Relaxed point defects in Ba2Ir3O8 (C2/m)

Each is one defect in a periodic cell, named by the atoms that it adds and removes. Nearby atoms may have rearranged, and its site needn't be the most stable one. Unless it was free, the lattice is the bulk crystal's, which may come from another functional.

One interstitial H atom (Ba8HIr12O32, net moment 1 μB), relaxed in r2SCAN with the lattice free:
53
Lattice="-4.1187 3.281 -5.1349 -7.972 3.282 5.1023 -7.8484 12.8604 20.4227" pbc="T T T"
O -3.892 3.307 -3.068
O -4.826 4.673 -0.688
O -1.281 1.408 0.521
O -7.405 4.698 0.57
O -5.784 3.309 1.97
O -5.825 6.505 2.355
Ir -1.027 1.633 2.506
Ir -6.962 4.88 2.538
O -8.167 6.489 3.133
H -7.903 6.494 4.075
Ba -4.213 3.249 4.154
Ba -10.556 6.496 4.316
O -6.621 4.681 4.517
Ir -7.947 3.288 5.079
O -9.357 8.367 5.635
Ba -11.789 9.808 5.925
Ba -5.64 6.472 6.047
O -7.783 9.723 7.136
O -7.802 6.531 7.453
O -10.212 6.461 7.645
Ir -9.001 8.075 7.557
Ir -14.951 11.391 7.639
O -10.227 9.686 8.069
O -8.701 8.281 9.536
O -8.644 11.047 9.515
O -14.666 11.555 9.634
Ir -9.966 9.691 10.155
O -5.152 7.845 10.758
O -11.27 8.326 10.817
O -11.205 11.122 10.784
O -9.673 9.705 12.209
O -9.723 12.99 12.588
Ir -10.88 11.342 12.76
O -12.102 12.863 12.905
O -12.065 9.706 13.245
Ba -8.114 9.634 14.406
Ba -14.19 12.923 14.375
O -10.482 11.043 14.674
Ir -11.846 9.713 15.301
O -13.276 14.78 15.861
Ba -15.723 16.163 16.115
Ba -9.671 12.924 16.19
O -11.71 12.989 17.725
Ir -12.876 11.338 17.846
Ir -12.952 14.509 17.785
Ir -18.926 17.791 17.801
O -14.117 12.858 17.899
O -14.199 16.12 18.262
O -12.731 14.706 19.781
O -18.605 18.043 19.779
Ir -13.977 16.151 20.355
O -15.27 14.781 21.038
O -16.017 16.121 23.442
